Relaxed structures from a DFT study of interstitial H in amorphous In-Ga-Zn oxide (In:Ga:Zn = 2:1:3)

They can include metastable forms and reference structures, such as a clean host or a free molecule. Learned potentials proposed many of the starting structures, and made any amorphous part.

A periodic cell (Ga12HIn24O90Zn36, charge -1), relaxed in HSE06:
163
Lattice="12.6884 0 0 0 12.6884 0 0 0 12.6884" pbc="T T T"
O 4.387 5.505 0.066
Ga 6.207 5.961 0.114
Zn 8.921 10.216 0.175
O 1.474 1.808 0.311
O 7.025 0.273 0.624
In 6.075 2.356 0.562
Ga 1.222 3.607 0.601
O 12.301 12.232 0.553
O 2.237 9.414 0.712
O 4.209 11.966 0.69
O 12.094 3.829 0.783
O 5.624 7.836 0.941
O 12.179 9.653 0.907
Zn 8.35 4.164 0.954
Zn 11.043 5.463 1
O 8.82 8.355 1.027
In 0.645 7.977 1.377
Zn 3.896 8.407 1.447
O 9.594 11.579 1.399
In 8.849 0.944 1.516
In 6.035 11.294 1.593
O 4.431 2.447 1.75
Ga 3.488 5.485 1.662
O 7.179 5.806 1.719
O 10.886 1.475 1.788
Ga 11.346 11.097 1.806
Zn 2.94 10.907 1.905
In 0.481 0.832 1.972
O 2.236 4.214 2.004
O 2.585 7.064 2.037
Zn 3.849 0.703 2.061
O 7.472 2.589 2.096
O 11.696 6.859 2.111
Zn 7.147 8.394 2.052
O 9.763 4.431 2.198
Zn 10.234 8.214 2.313
O 4.415 9.861 2.631
O 7.298 10.207 2.805
O 2.257 12.549 2.789
In 11.113 3.115 3.015
O 4.626 5.228 3.139
O 10.654 9.917 3.217
O 5.388 12.651 3.245
Ga 6.341 5.865 3.339
O 12.273 11.982 3.304
O 0.355 2.418 3.366
Zn 6.661 1.473 3.457
Zn 4.262 3.305 3.47
O 8.338 0.446 3.617
O 0.6 8.309 3.627
Zn 1.423 4.018 3.754
Zn 9.219 5.328 3.782
In 8.918 11.094 3.775
O 9.731 7.222 4.011
O 6.553 7.659 3.95
Zn 2.251 7.234 4.056
Zn 5.026 8.93 4.25
O 11.062 4.765 4.439
In 11.881 6.756 4.356
In 12.555 10.11 4.368
O 1.118 5.729 4.527
O 7.486 5.157 4.603
O 5.618 2.539 4.712
Zn 11.65 0.535 4.786
Zn 2.123 12.42 4.816
O 2.732 2.972 4.859
O 10.588 2.222 4.986
O 1.736 10.576 5.142
O 3.707 7.678 5.227
In 5.291 12.06 5.225
In 8.241 7.905 5.26
O 10.125 12.156 5.383
Zn 8.931 1.071 5.455
O 8.415 9.929 5.525
Zn 6.886 3.721 5.695
O 4.798 10.166 5.702
O 0.62 0.677 5.879
O 3.619 0.354 5.985
Ga 11.133 3.73 5.963
O 11.455 9.403 5.967
Ga 1.377 2.353 6.062
In 4.281 2.478 6.342
O 6.929 12.385 6.428
O 0.185 3.641 6.547
Zn 0.899 5.637 6.521
O 11.928 6.628 6.472
In 2.934 9.599 6.523
Zn 10.092 10.606 6.548
O 7.972 2.36 6.606
O 5.235 4.368 6.787
In 4.263 6.518 6.883
O 8.663 7.246 7.117
Zn 7.451 10.667 7.141
O 1.365 8.247 7.237
O 10.233 4.436 7.366
O 2.548 5.499 7.439
O 2.528 2.322 7.52
Ga 12.415 9.026 7.473
Zn 12.528 12.676 7.682
Zn 6.901 1.065 7.832
Zn 8.765 3.438 8.043
In 10.489 6.507 7.972
O 0.133 10.765 7.99
O 5.045 1.552 8.13
O 3.78 8.264 8.081
O 6.503 9.333 8.076
O 11.069 1.135 8.227
O 9.233 11.027 8.215
In 3.21 0.369 8.304
O 5.813 6.416 8.34
O 3.142 10.947 8.311
Ga 5.672 4.625 8.613
Zn 2.352 3.992 8.66
In 7.46 7.581 8.815
Ga 2.178 7.736 8.85
O 11.459 8.229 8.833
Zn 9.607 0.138 9.014
O 1.211 0.157 9.117
O 7.153 3.763 9.102
In 4.853 9.927 9.128
In 11.71 2.831 9.337
O 7.907 0.914 9.492
Ga 1.185 10.972 9.562
O 1.014 3.11 9.735
O 4.21 4.126 9.682
O 9.168 6.564 9.688
O 9.727 3.285 9.829
O 11.883 5.176 9.867
Zn 9.222 10.105 9.905
Zn 4.809 2.252 10.006
O 2.102 6.32 9.992
O 1.441 9.038 10.002
H 7.904 8.995 10.055
O 5.426 11.657 10.218
O 3.349 1.078 10.432
Zn 10.074 5.037 10.564
In 7.912 2.758 10.8
In 11.998 8.759 10.798
O 12.301 10.839 10.766
In 1.337 1.395 10.896
Ga 0.572 5.763 10.928
O 4.448 8.883 10.874
O 9.311 11.83 10.996
O 11.857 1.457 11.105
Zn 3.416 5.26 11.1
O 2.193 11.303 11.241
In 7.139 12.332 11.203
O 6.107 1.698 11.292
O 6.909 7.041 11.438
O 10.015 9.092 11.395
Zn 3.976 12.175 11.447
Zn 2.764 9.378 11.487
Zn 11.173 12.309 11.475
In 8.922 7.369 11.791
Zn 6.037 8.799 11.912
O 1.709 4.749 11.975
O 0.044 7.213 12.01
O 6.87 4.157 12.296
O 9.673 5.542 12.356
O 6.995 10.414 12.425
O 9.087 2.326 12.505
Zn 0.734 10.834 12.507
Zn 11.034 2.368 12.633

A periodic cell (Ga12HIn24O90Zn36, charge -1), relaxed in r2SCAN:
163
Lattice="12.6884 0 0 0 12.6884 0 0 0 12.6884" pbc="T T T"
O 4.369 5.498 0.015
Ga 6.185 5.97 0.048
Zn 8.9 10.31 0.122
O 1.427 1.812 0.269
O 12.217 12.233 0.532
In 6.07 2.354 0.551
Ga 1.195 3.612 0.579
O 6.993 0.277 0.656
O 2.174 9.44 0.735
O 4.155 11.982 0.687
O 12.062 3.837 0.755
O 12.082 9.642 0.8
O 5.595 7.818 0.914
Zn 8.337 4.16 0.954
O 8.82 8.436 1.042
Zn 11.044 5.462 1.063
In 0.58 7.991 1.387
Zn 3.868 8.414 1.447
In 8.837 0.938 1.548
O 9.52 11.563 1.519
Ga 3.465 5.491 1.618
O 7.19 5.788 1.636
In 5.982 11.304 1.617
O 4.4 2.466 1.715
O 10.884 1.49 1.774
Ga 11.291 11.071 1.802
In 0.438 0.845 1.947
Zn 2.885 10.919 1.906
O 2.209 4.224 1.98
O 2.55 7.066 1.996
Zn 7.12 8.449 2.027
Zn 3.812 0.732 2.054
O 7.46 2.602 2.109
O 9.737 4.429 2.232
O 11.62 6.881 2.164
Zn 10.128 8.194 2.433
O 4.381 9.88 2.627
O 2.23 12.572 2.773
O 7.216 10.227 2.887
In 11.111 3.124 3.027
O 4.614 5.224 3.085
O 10.662 9.896 3.245
Ga 6.332 5.864 3.254
O 12.25 11.984 3.279
O 5.348 12.673 3.264
O 0.367 2.447 3.36
Zn 4.263 3.31 3.447
Zn 6.652 1.476 3.47
O 0.577 8.332 3.603
O 8.306 0.436 3.675
Zn 1.424 4.053 3.75
Zn 9.215 5.345 3.806
O 6.515 7.663 3.775
In 8.883 11.038 3.827
Zn 2.225 7.268 4.02
O 9.646 7.235 4.133
Zn 5.026 8.915 4.237
In 11.831 6.809 4.442
In 12.586 10.142 4.371
O 11.036 4.778 4.491
O 1.093 5.761 4.514
O 7.46 5.199 4.585
O 5.643 2.582 4.693
Zn 11.646 0.495 4.786
O 2.764 2.98 4.823
Zn 2.188 12.443 4.787
O 10.616 2.191 4.991
O 1.795 10.598 5.104
O 3.614 7.796 5.184
In 5.37 12.005 5.237
In 7.988 7.705 5.405
O 10.12 12.096 5.404
Zn 8.953 1.057 5.462
O 8.379 9.78 5.632
Zn 6.919 3.742 5.696
O 0.655 0.666 5.824
O 4.962 10.096 5.797
O 11.495 9.314 5.934
O 3.68 0.331 5.973
Ga 1.414 2.348 6.017
Ga 11.2 3.695 5.966
H 6.143 7.26 6.229
In 4.322 2.476 6.334
O 0.258 3.656 6.537
Zn 1.03 5.716 6.515
In 2.981 9.586 6.485
Zn 10.092 10.475 6.509
O 6.966 12.262 6.543
O 7.986 2.337 6.613
O 11.988 6.593 6.556
O 5.326 4.334 6.824
In 4.488 6.599 6.822
O 8.676 7.015 7.232
O 1.415 8.228 7.244
Zn 7.47 10.521 7.257
O 2.712 5.543 7.372
O 2.553 2.313 7.494
O 10.409 4.28 7.503
Ga 12.449 8.982 7.466
Zn 12.559 12.662 7.605
Zn 6.905 1.018 7.849
O 0.151 10.752 7.923
O 11.128 1.211 8.041
Zn 8.763 3.455 8.034
O 5.072 1.536 8.146
In 10.569 6.455 8.088
O 3.874 8.315 8.073
O 9.338 11.094 8.196
In 3.222 0.346 8.281
O 3.163 10.93 8.309
Zn 2.374 4.031 8.581
Zn 9.624 0.3 8.706
Ga 5.617 4.539 8.668
O 5.629 6.344 8.713
O 6.9 9.348 8.713
Ga 2.268 7.752 8.845
O 11.427 8.284 8.835
In 7.424 7.29 8.934
O 1.19 0.157 9.068
In 11.702 2.972 9.133
O 7.184 3.775 9.104
In 4.892 9.906 9.172
O 7.981 0.861 9.481
Ga 1.151 10.969 9.53
O 0.992 3.191 9.656
O 4.146 4.017 9.701
O 11.836 5.287 9.817
O 9.201 6.561 9.818
O 9.74 3.276 9.854
O 2.105 6.31 9.95
Zn 9.503 10.31 9.869
Zn 4.785 2.187 10.031
O 1.42 9.033 9.989
O 5.376 11.679 10.225
O 3.301 1.057 10.429
Zn 10.081 4.985 10.657
O 12.194 10.863 10.689
In 1.277 1.447 10.823
In 7.923 2.74 10.794
In 11.957 8.764 10.821
Ga 0.566 5.787 10.894
O 4.369 8.868 10.905
O 11.811 1.493 11.02
Zn 3.401 5.236 11.058
O 2.114 11.308 11.233
In 7.115 12.309 11.22
O 6.126 1.66 11.27
O 9.868 9.092 11.256
O 9.253 11.758 11.254
O 6.921 7.12 11.376
Zn 11.12 12.388 11.45
Zn 2.696 9.389 11.514
Zn 3.908 12.169 11.457
O 1.681 4.755 11.945
In 8.931 7.351 11.901
Zn 5.964 8.824 11.925
O 12.68 7.198 12.012
O 6.857 4.162 12.239
O 9.66 5.504 12.425
O 6.934 10.404 12.449
O 9.069 2.33 12.527
Zn 0.659 10.861 12.474
Zn 11.017 2.378 12.585

A periodic cell (Ga12HIn24O90Zn36, charge -1), relaxed in HSE06:
163
Lattice="12.6884 0 0 0 12.6884 0 0 0 12.6884" pbc="T T T"
O 4.37 5.506 0.016
Ga 6.187 5.967 0.054
Zn 8.892 10.311 0.141
O 1.414 1.82 0.261
In 6.079 2.351 0.552
Ga 1.191 3.618 0.574
O 12.233 12.233 0.553
O 6.998 0.272 0.657
O 12.064 3.845 0.749
O 2.168 9.434 0.731
O 4.173 11.971 0.693
O 5.595 7.815 0.918
O 12.086 9.649 0.861
Zn 8.334 4.156 0.956
O 8.83 8.432 1.035
Zn 11.032 5.461 1.054
In 0.579 7.995 1.391
Zn 3.867 8.409 1.45
In 8.837 0.938 1.545
O 9.537 11.578 1.51
Ga 3.469 5.494 1.617
O 7.183 5.786 1.64
In 5.994 11.303 1.619
O 4.431 2.443 1.734
O 10.875 1.492 1.78
Ga 11.297 11.087 1.828
In 0.45 0.845 1.946
Zn 2.906 10.912 1.904
O 2.219 4.223 1.963
O 2.548 7.064 1.993
Zn 7.124 8.448 2.021
Zn 3.832 0.711 2.065
O 7.464 2.585 2.1
O 9.745 4.42 2.224
O 11.63 6.88 2.153
Zn 10.153 8.214 2.421
O 4.39 9.867 2.625
O 2.23 12.567 2.767
O 7.244 10.233 2.859
In 11.109 3.117 3.025
O 4.621 5.228 3.079
O 0.361 2.447 3.331
Ga 6.337 5.865 3.259
O 10.646 9.917 3.264
O 12.265 11.98 3.293
O 5.359 12.646 3.28
Zn 6.644 1.464 3.459
Zn 4.278 3.315 3.452
O 0.559 8.327 3.605
O 8.31 0.437 3.668
Zn 1.438 4.041 3.735
Zn 9.216 5.343 3.795
O 6.534 7.662 3.784
In 8.878 11.053 3.829
Zn 2.215 7.269 4.018
O 9.66 7.231 4.115
Zn 5.019 8.899 4.244
In 11.839 6.781 4.418
In 12.581 10.129 4.374
O 11.033 4.768 4.478
O 1.094 5.753 4.495
O 7.462 5.172 4.567
O 5.638 2.561 4.7
Zn 11.645 0.497 4.785
O 2.764 2.973 4.822
Zn 2.167 12.43 4.788
O 10.627 2.202 4.989
O 1.775 10.59 5.126
O 3.599 7.797 5.19
In 5.348 12.005 5.255
Zn 8.962 1.083 5.443
In 8.02 7.726 5.376
O 10.109 12.112 5.401
O 8.375 9.79 5.623
Zn 6.9 3.736 5.697
O 0.648 0.674 5.832
O 4.948 10.097 5.778
O 3.667 0.336 5.962
Ga 1.42 2.345 6.017
Ga 11.205 3.707 5.966
O 11.505 9.357 5.957
H 6.124 7.214 6.21
In 4.318 2.458 6.333
O 0.27 3.663 6.497
Zn 1.027 5.699 6.493
O 11.98 6.586 6.524
In 2.989 9.588 6.486
Zn 10.084 10.499 6.505
O 7.99 2.338 6.615
O 6.927 12.256 6.558
O 5.312 4.304 6.831
In 4.474 6.608 6.832
O 8.677 7.035 7.196
O 1.414 8.253 7.25
Zn 7.467 10.524 7.255
O 2.702 5.56 7.384
O 2.555 2.303 7.49
O 10.409 4.289 7.499
Ga 12.46 9.016 7.475
Zn 12.574 0 7.625
Zn 6.897 1.023 7.853
Zn 8.769 3.447 8.041
O 0.134 10.774 7.967
O 11.125 1.216 8.076
O 5.057 1.524 8.146
In 10.566 6.468 8.05
O 3.87 8.315 8.079
O 9.329 11.09 8.203
In 3.223 0.342 8.29
O 3.224 10.943 8.275
Zn 2.382 4.019 8.576
Zn 9.616 0.29 8.72
Ga 5.618 4.531 8.663
O 5.651 6.332 8.692
O 6.88 9.337 8.696
Ga 2.263 7.759 8.84
O 11.442 8.269 8.818
In 7.424 7.296 8.884
O 1.205 0.151 9.089
O 7.177 3.757 9.108
In 11.683 2.958 9.175
In 4.893 9.913 9.175
O 7.976 0.868 9.49
O 0.976 3.173 9.635
Ga 1.112 10.978 9.575
O 4.149 4.017 9.701
O 11.845 5.294 9.826
O 9.187 6.586 9.777
O 9.734 3.296 9.866
Zn 9.498 10.317 9.884
Zn 4.784 2.178 10.034
O 2.107 6.336 9.964
O 1.411 9.043 9.981
O 5.391 11.672 10.246
O 3.294 1.056 10.437
Zn 10.076 5.027 10.629
O 12.183 10.841 10.727
In 1.279 1.463 10.823
In 7.922 2.74 10.798
In 11.95 8.745 10.793
Ga 0.57 5.802 10.895
O 4.373 8.894 10.906
O 11.814 1.487 11.036
Zn 3.398 5.238 11.058
O 9.879 9.073 11.245
O 2.107 11.297 11.244
In 7.113 12.313 11.233
O 6.13 1.666 11.282
O 9.247 11.759 11.252
O 6.923 7.113 11.391
Zn 2.685 9.377 11.503
Zn 3.904 12.161 11.458
Zn 11.123 12.381 11.489
O 1.673 4.745 11.927
In 8.918 7.361 11.891
Zn 5.963 8.816 11.927
O 0.006 7.223 12.005
O 6.854 4.154 12.252
O 9.661 5.532 12.406
O 9.064 2.321 12.521
O 6.934 10.402 12.455
Zn 0.653 10.838 12.5
Zn 11.014 2.383 12.597

A periodic cell (Ga12HIn24O90Zn36, charge -1), relaxed in r2SCAN:
163
Lattice="12.6884 0 0 0 12.6884 0 0 0 12.6884" pbc="T T T"
O 4.347 5.459 0.052
Ga 6.158 5.931 0.088
Zn 8.883 10.281 0.103
O 1.421 1.822 0.264
O 12.201 12.238 0.534
In 6.049 2.335 0.568
Ga 1.173 3.624 0.567
O 6.986 0.271 0.674
O 12.039 3.835 0.734
O 2.144 9.485 0.738
O 4.163 12.02 0.691
O 12.038 9.635 0.752
Zn 8.324 4.14 0.958
Zn 11.02 5.474 1.01
O 5.555 7.797 0.953
O 8.794 8.404 0.997
In 0.551 7.999 1.362
Zn 3.843 8.43 1.466
O 9.507 11.552 1.493
In 8.83 0.927 1.568
Ga 3.438 5.492 1.648
In 5.978 11.302 1.643
O 7.16 5.745 1.667
O 10.874 1.49 1.793
O 4.397 2.481 1.754
Ga 11.279 11.069 1.787
In 0.431 0.849 1.945
Zn 2.877 10.956 1.898
O 2.176 4.226 1.979
O 2.524 7.08 1.98
Zn 7.113 8.431 2.009
Zn 3.817 0.743 2.087
O 7.454 2.592 2.124
O 11.608 6.873 2.14
O 9.738 4.442 2.206
Zn 10.118 8.198 2.378
O 4.369 9.914 2.612
O 2.223 12.592 2.789
O 7.216 10.201 2.905
In 11.107 3.144 3.021
O 4.57 5.227 3.135
O 10.662 9.893 3.227
O 5.352 0.003 3.289
Ga 6.299 5.846 3.276
O 12.251 11.98 3.271
O 0.354 2.447 3.358
Zn 6.649 1.499 3.51
Zn 4.25 3.302 3.49
O 0.553 8.341 3.583
O 8.296 0.423 3.687
Zn 1.414 4.043 3.755
Zn 9.195 5.377 3.758
O 6.452 7.652 3.75
In 8.891 11.031 3.829
Zn 2.195 7.287 4.001
O 9.615 7.264 4.084
Zn 5.035 8.966 4.217
In 11.806 6.821 4.443
In 12.595 10.152 4.366
O 10.999 4.795 4.504
O 1.075 5.769 4.48
O 7.464 5.202 4.596
Zn 11.662 0.508 4.774
O 5.636 2.607 4.753
Zn 2.187 12.443 4.808
O 2.762 3.013 4.861
O 10.616 2.191 4.981
O 3.613 7.812 5.145
O 1.808 10.591 5.114
In 7.924 7.777 5.328
In 5.347 12.068 5.281
O 10.143 12.094 5.395
Zn 8.969 1.048 5.463
O 8.419 9.789 5.647
Zn 6.929 3.76 5.734
O 0.654 0.675 5.84
O 4.97 10.129 5.775
O 11.532 9.318 5.947
O 3.651 0.376 5.995
Ga 11.185 3.687 5.967
Ga 1.431 2.349 6.057
In 4.328 2.602 6.418
O 0.247 3.656 6.524
Zn 1.052 5.67 6.476
In 3.033 9.599 6.5
Zn 10.139 10.492 6.526
O 8 2.328 6.597
O 12.067 6.625 6.564
O 6.949 12.261 6.58
H 8.826 5.868 6.699
In 4.442 6.569 6.674
O 6.368 7.38 6.685
O 5.388 4.472 6.889
O 8.97 6.781 6.984
Zn 7.483 10.521 7.245
O 2.738 5.469 7.29
O 1.512 8.268 7.285
O 2.559 2.343 7.539
O 10.364 4.277 7.486
Ga 12.511 8.972 7.463
Zn 12.579 12.649 7.611
Zn 6.922 1.042 7.871
O 0.183 10.745 7.941
O 11.121 1.155 8.089
O 5.082 1.541 8.131
Zn 8.764 3.372 8.073
O 3.997 8.187 8.147
In 10.766 6.397 8.192
O 9.32 11.055 8.184
In 3.275 0.337 8.283
O 3.282 10.897 8.285
Zn 2.4 4.067 8.627
In 7.207 7.121 8.697
Zn 9.635 0.199 8.781
Ga 5.802 4.852 8.761
Ga 2.329 7.805 8.909
O 11.536 8.25 8.856
O 7.112 9.344 8.873
O 1.244 0.145 9.056
O 7.101 3.592 9.079
In 11.704 2.882 9.205
In 4.98 9.879 9.191
O 7.989 0.843 9.501
Ga 1.152 10.973 9.562
O 0.997 3.187 9.685
O 4.249 4.18 9.675
O 9.121 6.559 9.677
O 11.816 5.267 9.834
Zn 9.004 10.129 9.807
O 9.733 3.253 9.861
O 2.088 6.285 9.9
Zn 4.843 2.312 9.967
O 1.475 9.073 10.03
O 5.389 11.668 10.225
O 3.357 1.138 10.408
Zn 9.993 4.994 10.599
O 12.24 10.886 10.722
In 1.316 1.42 10.828
In 7.91 2.7 10.815
In 11.882 8.83 10.849
Ga 0.553 5.826 10.886
O 4.376 8.851 10.907
O 11.818 1.448 11.026
Zn 3.383 5.23 11.088
O 9.785 9.067 11.19
O 2.142 11.384 11.247
O 9.199 11.691 11.195
In 7.099 12.315 11.248
O 6.087 1.647 11.283
O 6.838 7.058 11.422
Zn 11.067 12.335 11.413
Zn 2.744 9.474 11.538
Zn 3.944 12.253 11.455
In 8.851 7.329 11.803
O 1.656 4.795 11.952
O 12.655 7.233 11.983
Zn 5.954 8.786 11.962
O 6.85 4.128 12.257
O 9.628 5.512 12.377
O 9.071 2.295 12.531
O 6.902 10.387 12.472
Zn 0.677 10.889 12.491
Zn 11.019 2.341 12.593

A periodic cell (Ga12HIn24O90Zn36, charge -1), relaxed in HSE06:
163
Lattice="12.6884 0 0 0 12.6884 0 0 0 12.6884" pbc="T T T"
O 4.348 5.459 0.053
Ga 6.16 5.919 0.088
Zn 8.878 10.262 0.108
O 1.427 1.831 0.274
In 6.061 2.332 0.558
Ga 1.175 3.633 0.559
O 12.228 12.237 0.567
O 6.991 0.261 0.668
O 12.047 3.832 0.747
O 2.14 9.483 0.736
O 4.183 12.005 0.697
O 12.04 9.641 0.812
O 5.551 7.788 0.949
Zn 8.322 4.132 0.956
Zn 11.01 5.466 1.011
O 8.807 8.38 0.989
In 0.548 8.003 1.367
O 9.531 11.565 1.447
Zn 3.842 8.422 1.462
In 8.825 0.919 1.56
Ga 3.441 5.497 1.645
In 5.992 11.296 1.637
O 7.155 5.734 1.663
O 10.858 1.483 1.81
O 4.436 2.456 1.772
Ga 11.283 11.084 1.815
Zn 2.902 10.948 1.903
In 0.449 0.847 1.958
O 2.192 4.221 1.965
O 2.517 7.079 1.976
Zn 7.117 8.425 1.991
Zn 3.84 0.721 2.095
O 7.462 2.568 2.105
O 11.615 6.874 2.129
O 9.739 4.427 2.199
Zn 10.132 8.213 2.381
O 4.381 9.896 2.605
O 2.229 12.586 2.787
O 7.25 10.205 2.864
In 11.101 3.134 3.023
O 4.574 5.233 3.124
O 10.639 9.918 3.245
O 0.344 2.441 3.342
Ga 6.304 5.846 3.27
O 12.261 11.979 3.294
O 5.362 12.663 3.303
Zn 6.634 1.491 3.493
Zn 4.25 3.314 3.49
O 0.538 8.339 3.588
O 8.293 0.418 3.672
Zn 1.415 4.035 3.736
O 6.465 7.65 3.738
Zn 9.201 5.376 3.751
In 8.877 11.041 3.837
Zn 2.186 7.281 4
O 9.623 7.26 4.083
Zn 5.024 8.939 4.216
In 11.813 6.802 4.423
In 12.593 10.145 4.369
O 11.026 4.791 4.46
O 1.075 5.759 4.473
O 7.463 5.181 4.57
Zn 11.649 0.518 4.781
O 5.618 2.596 4.752
Zn 2.162 12.444 4.816
O 2.741 3.018 4.872
O 10.612 2.215 4.987
O 1.79 10.593 5.138
O 3.602 7.799 5.154
In 7.924 7.782 5.311
In 5.319 12.064 5.293
Zn 8.966 1.072 5.441
O 10.124 12.112 5.394
O 8.403 9.792 5.625
Zn 6.904 3.763 5.73
O 4.947 10.128 5.741
O 0.639 0.695 5.854
O 3.638 0.384 5.991
Ga 11.152 3.732 5.964
O 11.55 9.367 5.969
Ga 1.407 2.37 6.072
In 4.312 2.591 6.41
O 0.205 3.659 6.541
Zn 1.04 5.66 6.468
O 12.061 6.633 6.536
In 3.041 9.606 6.499
Zn 10.119 10.502 6.509
O 7.979 2.32 6.591
O 6.352 7.359 6.644
O 6.899 12.246 6.594
H 8.918 5.941 6.732
In 4.426 6.572 6.688
O 5.363 4.458 6.894
O 8.96 6.873 6.989
Zn 7.479 10.518 7.234
O 10.189 4.432 7.336
O 2.72 5.484 7.311
O 1.516 8.3 7.292
O 2.55 2.345 7.537
Ga 12.526 9.011 7.474
Zn 12.601 12.664 7.627
Zn 6.912 1.044 7.864
O 0.173 10.767 7.99
O 11.119 1.125 8.149
O 5.066 1.545 8.122
Zn 8.754 3.385 8.052
O 3.998 8.193 8.147
In 10.773 6.425 8.17
O 3.359 10.917 8.246
O 9.302 11.027 8.179
In 3.281 0.337 8.286
Zn 2.405 4.051 8.636
In 7.218 7.11 8.638
Zn 9.619 0.151 8.817
Ga 5.802 4.845 8.757
O 11.557 8.255 8.848
Ga 2.332 7.823 8.906
O 7.095 9.323 8.855
O 1.264 0.143 9.083
O 7.105 3.595 9.095
In 4.989 9.882 9.194
In 11.723 2.765 9.324
O 7.982 0.855 9.5
Ga 1.118 10.986 9.611
O 1.002 3.145 9.715
O 4.251 4.183 9.684
O 9.128 6.573 9.656
O 9.761 3.266 9.817
O 11.84 5.29 9.803
Zn 8.965 10.096 9.8
O 2.096 6.322 9.919
Zn 4.858 2.309 9.966
O 1.484 9.096 10.022
O 5.42 11.652 10.244
O 3.379 1.124 10.411
Zn 10.021 5.018 10.554
In 7.928 2.697 10.802
In 11.861 8.819 10.832
O 12.234 10.86 10.772
In 1.36 1.395 10.864
Ga 0.554 5.853 10.877
O 4.383 8.879 10.907
O 11.842 1.414 11.079
Zn 3.378 5.246 11.089
O 9.778 9.048 11.184
O 9.194 11.688 11.152
O 6.107 1.651 11.287
O 2.133 11.397 11.268
In 7.111 12.32 11.254
O 6.847 7.043 11.439
Zn 2.739 9.476 11.53
Zn 3.963 12.233 11.454
Zn 11.062 12.305 11.473
In 8.85 7.312 11.796
O 1.639 4.808 11.944
O 12.662 7.263 11.972
Zn 5.959 8.77 11.959
O 6.856 4.116 12.26
O 9.652 5.51 12.344
O 9.079 2.273 12.505
O 6.909 10.378 12.472
Zn 0.678 10.863 12.528
Zn 11.024 2.336 12.632

A periodic cell (Ga12In24O90Zn36), relaxed in r2SCAN:
162
Lattice="12.6884 0 0 0 12.6884 0 0 0 12.6884" pbc="T T T"
O 4.354 5.495 0.021
Ga 6.162 5.967 0.073
Zn 8.863 10.287 0.106
O 1.43 1.8 0.253
Ga 1.188 3.611 0.536
O 12.181 12.236 0.545
In 6.109 2.377 0.587
O 6.973 0.302 0.671
O 12.056 3.832 0.724
O 4.146 11.981 0.677
O 2.143 9.485 0.758
O 12.024 9.623 0.771
Zn 8.357 4.178 0.961
Zn 11.06 5.478 1.037
O 5.584 7.822 0.964
O 8.791 8.413 1.028
In 0.565 8.002 1.384
Zn 3.854 8.435 1.464
O 9.497 11.559 1.478
In 8.836 0.935 1.562
Ga 3.446 5.502 1.619
In 5.974 11.301 1.616
O 4.4 2.471 1.689
O 7.18 5.791 1.652
O 10.87 1.499 1.782
Ga 11.262 11.064 1.802
In 0.425 0.846 1.944
O 2.202 4.214 1.949
Zn 2.874 10.94 1.938
Zn 3.805 0.743 2.026
O 2.541 7.081 1.985
O 7.49 2.61 2.15
Zn 7.125 8.434 2.07
O 9.761 4.452 2.224
O 11.628 6.882 2.166
Zn 10.121 8.192 2.408
O 4.367 9.897 2.645
O 2.233 12.599 2.789
O 7.194 10.223 2.905
In 11.11 3.135 3.028
O 4.601 5.238 3.091
O 10.655 9.899 3.239
Ga 6.329 5.867 3.27
O 12.258 11.974 3.276
O 5.334 12.68 3.268
O 0.357 2.44 3.361
Zn 4.258 3.321 3.404
Zn 6.66 1.46 3.479
O 0.599 8.346 3.598
O 8.303 0.416 3.703
Zn 1.411 4.048 3.716
Zn 9.24 5.377 3.79
O 6.517 7.643 3.857
In 8.879 11.016 3.851
Zn 2.239 7.278 4.013
O 9.66 7.253 4.117
Zn 5.065 8.927 4.218
In 12.622 10.153 4.375
O 11.048 4.789 4.511
O 1.118 5.757 4.48
In 11.839 6.83 4.45
O 7.489 5.216 4.58
O 5.649 2.607 4.666
Zn 11.645 0.474 4.778
O 2.746 2.936 4.786
Zn 2.204 12.435 4.795
O 10.629 2.182 4.99
O 1.86 10.583 5.106
O 3.664 7.76 5.189
In 5.385 11.974 5.218
O 10.129 12.083 5.424
Zn 8.982 1.064 5.476
In 8.012 7.674 5.462
Zn 6.947 3.753 5.646
O 8.362 9.791 5.634
O 0.662 0.628 5.831
O 5.037 10.063 5.8
O 11.544 9.311 5.931
O 3.732 0.328 6.029
Ga 1.4 2.317 6.002
Ga 11.213 3.678 5.963
In 4.286 2.469 6.239
O 0.28 3.643 6.516
Zn 1.075 5.657 6.474
In 3.071 9.574 6.494
Zn 10.114 10.43 6.525
O 8.01 2.397 6.614
O 12.133 6.671 6.56
O 6.895 12.307 6.598
O 5.302 4.419 6.739
In 4.422 6.524 6.766
O 6.422 7.074 6.95
O 9.115 7.293 7.174
Zn 7.506 10.573 7.236
O 2.727 5.406 7.34
O 1.548 8.285 7.294
Ga 12.507 8.907 7.446
O 2.575 2.262 7.48
O 10.466 4.28 7.511
Zn 12.488 12.6 7.588
Zn 6.938 1.071 7.845
O 0.122 10.705 7.938
Zn 8.788 3.511 8.04
O 11.099 1.177 8.06
In 10.751 6.408 8.129
In 3.131 0.296 8.248
O 5.261 2.027 8.181
O 4.02 8.173 8.194
O 3.357 10.906 8.228
O 9.318 11.106 8.177
Ga 5.59 3.932 8.483
Zn 2.335 3.977 8.605
In 7.612 7.313 8.636
Zn 9.607 0.258 8.789
Ga 2.328 7.853 8.937
O 11.622 8.183 8.899
O 7.12 9.433 8.882
O 1.144 0.099 9.047
O 7.256 4.14 9.107
In 11.692 2.905 9.171
In 5.006 9.906 9.192
O 7.968 0.971 9.489
Ga 1.007 10.951 9.594
O 0.995 3.089 9.665
O 4.168 4.095 9.692
O 11.861 5.251 9.822
O 9.181 6.546 9.785
Zn 9.027 10.204 9.817
O 9.729 3.297 9.852
O 2.111 6.346 9.94
O 1.463 9.107 10.05
Zn 4.642 2.241 10.225
O 5.399 11.736 10.203
O 3.274 0.996 10.33
Zn 10.095 5.001 10.656
O 12.149 10.861 10.75
In 1.233 1.332 10.847
In 7.895 2.844 10.781
Ga 0.565 5.845 10.889
In 11.827 8.797 10.882
O 4.373 8.958 10.938
O 11.766 1.447 11.028
Zn 3.386 5.29 11.063
O 9.729 9.085 11.202
O 9.167 11.747 11.171
In 7.098 12.381 11.245
O 6.108 1.732 11.281
O 2.051 11.416 11.264
O 6.82 7.084 11.366
Zn 3.913 12.132 11.44
Zn 11.026 12.35 11.454
Zn 2.705 9.492 11.553
O 1.669 4.77 11.914
In 8.83 7.324 11.859
O 12.647 7.222 12.01
Zn 5.964 8.811 11.964
O 6.865 4.176 12.266
O 9.652 5.52 12.414
O 9.035 2.33 12.517
O 6.899 10.423 12.457
Zn 0.636 10.865 12.518
Zn 10.985 2.374 12.586
